Relaxed surfaces of ZrCuGe2 (P4/nmm)

Miller indices refer to the conventional cell with roughly a = 3.8 Å, c = 9.2 Å. A slab's termination, or an adsorbate's site, needn't be the most stable one. Unless it was free, the lattice is the bulk crystal's, which may come from another functional.

A (112) slab (8 Cu, 16 Ge and 8 Zr atoms), relaxed in RPBE:
32
Lattice="5.4404 0 0 0 10.7547 0 0 0 22.7331" pbc="T T F"
Ge 0 4.867 7.394
Ge 1.388 7.96 7.822
Ge 4.052 7.96 7.822
Cu 1.39 2.691 7.852
Cu 4.051 2.691 7.852
Ge 0 0.638 7.99
Zr 2.72 5.343 8.004
Zr 2.72 10.646 8.005
Ge 2.72 3.39 9.912
Zr 0 9.278 10.125
Cu 1.337 1.268 10.171
Cu 4.104 1.268 10.171
Zr 0 4.03 10.231
Ge 1.352 6.664 10.168
Ge 4.088 6.664 10.168
Ge 2.72 9.87 10.552
Ge 0 2.007 12.181
Zr 2.72 7.848 12.502
Zr 2.72 2.6 12.608
Ge 1.368 5.213 12.565
Ge 4.072 5.213 12.565
Cu 1.383 10.609 12.562
Cu 4.057 10.609 12.562
Ge 0 8.487 12.821
Ge 2.72 0.485 14.743
Zr 0 1.231 14.728
Zr 0 6.534 14.729
Ge 1.332 3.917 14.911
Ge 4.108 3.917 14.911
Cu 1.33 9.186 14.881
Cu 4.11 9.186 14.881
Ge 2.72 7.01 15.339

A (112) slab with H added as an adsorbate (8 Cu, 16 Ge, 1 H and 8 Zr atoms), relaxed in RPBE with the first 16 atoms held:
33
Lattice="5.4404 0 0 0 10.7547 0 0 0 22.7331" pbc="T T F"
Ge 0 4.867 6.144
Cu 1.39 2.691 6.602
Cu 4.051 2.691 6.602
Ge 1.388 7.96 6.572
Ge 4.052 7.96 6.572
Ge 0 0.638 6.74
Zr 2.72 5.343 6.754
Zr 2.72 10.646 6.755
Ge 2.72 3.39 8.662
Cu 1.337 1.268 8.921
Cu 4.104 1.268 8.921
Ge 1.352 6.664 8.918
Ge 4.088 6.664 8.918
Zr 0 9.278 8.875
Zr 0 4.03 8.981
Ge 2.72 9.87 9.302
Ge 0 1.989 10.914
Ge 1.374 5.204 11.316
Ge 4.066 5.204 11.316
Zr 2.72 7.855 11.28
Cu 1.368 10.592 11.325
Cu 4.072 10.591 11.325
Zr 2.72 2.592 11.369
Ge 0 8.452 11.518
Ge 2.72 0.445 13.488
Zr 0 1.29 13.464
Zr 0 6.554 13.485
Ge 1.334 3.925 13.664
Ge 4.106 3.925 13.664
Cu 1.334 9.166 13.679
Cu 4.107 9.166 13.679
Ge 2.72 6.881 14.006
H 0 8.498 14.538

A (112) slab with H added as an adsorbate (8 Cu, 16 Ge, 1 H and 8 Zr atoms), relaxed in RPBE with the first 16 atoms held:
33
Lattice="5.4404 0 0 0 10.7547 0 0 0 22.7331" pbc="T T F"
Ge 0 4.867 6.144
Cu 1.39 2.691 6.602
Cu 4.051 2.691 6.602
Ge 1.388 7.96 6.572
Ge 4.052 7.96 6.572
Ge 0 0.638 6.74
Zr 2.72 5.343 6.754
Zr 2.72 10.646 6.755
Ge 2.72 3.39 8.662
Cu 1.337 1.268 8.921
Cu 4.104 1.268 8.921
Ge 1.352 6.664 8.918
Ge 4.088 6.664 8.918
Zr 0 9.278 8.875
Zr 0 4.03 8.981
Ge 2.72 9.87 9.302
Ge 0 2.006 10.93
Zr 2.72 2.589 11.337
Ge 1.371 5.192 11.327
Ge 4.069 5.192 11.327
Zr 2.72 7.867 11.316
Cu 1.363 10.594 11.287
Cu 4.077 10.594 11.287
Ge 0 8.463 11.567
Ge 2.72 0.523 13.388
Zr 0 1.206 13.484
Zr 0 6.498 13.479
Ge 1.331 3.904 13.676
Ge 4.109 3.904 13.676
Cu 1.338 9.228 13.682
Cu 4.102 9.228 13.682
Ge 2.72 7.049 14.063
H 0 10.007 14.461

A (112) slab with CH3 added as an adsorbate (1 C, 8 Cu, 16 Ge, 3 H and 8 Zr atoms), relaxed in RPBE with the first 16 atoms held:
36
Lattice="5.4404 0 0 0 10.7547 0 0 0 22.7331" pbc="T T F"
Ge 0 4.867 6.144
Cu 1.39 2.691 6.602
Cu 4.051 2.691 6.602
Ge 1.388 7.96 6.572
Ge 4.052 7.96 6.572
Ge 0 0.638 6.74
Zr 2.72 5.343 6.754
Zr 2.72 10.646 6.755
Ge 2.72 3.39 8.662
Cu 1.337 1.268 8.921
Cu 4.104 1.268 8.921
Ge 1.352 6.664 8.918
Ge 4.088 6.664 8.918
Zr 0 9.278 8.875
Zr 0 4.03 8.981
Ge 2.72 9.87 9.302
Ge 0.005 2.019 10.919
Zr 2.735 2.62 11.347
Ge 1.37 5.198 11.286
Ge 4.086 5.219 11.312
Zr 2.682 7.817 11.311
Cu 1.39 10.649 11.293
Cu 4.039 10.632 11.317
Ge 5.409 8.516 11.574
Zr 0.021 1.294 13.467
Zr 0.099 6.559 13.466
Cu 1.361 9.31 13.528
Ge 2.745 0.592 13.555
Ge 1.358 3.933 13.613
Cu 4.142 9.294 13.633
Ge 4.128 3.977 13.67
Ge 2.85 7.134 14.13
H 0.651 6.681 15.791
C 1.756 6.852 15.859
H 2.176 5.981 16.375
H 1.872 7.76 16.465

A (112) slab with CH3 added as an adsorbate (1 C, 8 Cu, 16 Ge, 3 H and 8 Zr atoms), relaxed in RPBE with the first 16 atoms held:
36
Lattice="5.4404 0 0 0 10.7547 0 0 0 22.7331" pbc="T T F"
Ge 0 4.867 6.144
Cu 1.39 2.691 6.602
Cu 4.051 2.691 6.602
Ge 1.388 7.96 6.572
Ge 4.052 7.96 6.572
Ge 0 0.638 6.74
Zr 2.72 5.343 6.754
Zr 2.72 10.646 6.755
Ge 2.72 3.39 8.662
Cu 1.337 1.268 8.921
Cu 4.104 1.268 8.921
Ge 1.352 6.664 8.918
Ge 4.088 6.664 8.918
Zr 0 9.278 8.875
Zr 0 4.03 8.981
Ge 2.72 9.87 9.302
Ge 0 1.997 10.97
Zr 2.72 7.837 11.238
Ge 1.365 5.218 11.284
Ge 4.076 5.218 11.283
Cu 1.369 10.615 11.289
Cu 4.071 10.615 11.289
Zr 2.72 2.578 11.413
Ge 0 8.493 11.566
Ge 2.72 0.418 13.406
Zr 0 6.534 13.471
Ge 1.331 3.978 13.61
Ge 4.11 3.978 13.609
Cu 1.325 9.158 13.637
Cu 4.115 9.159 13.637
Zr 5.44 1.23 13.727
Ge 2.72 7.023 14.097
C 5.436 1.656 15.954
H 5.436 0.603 16.309
H 0.886 2.145 16.377
H 4.545 2.144 16.376
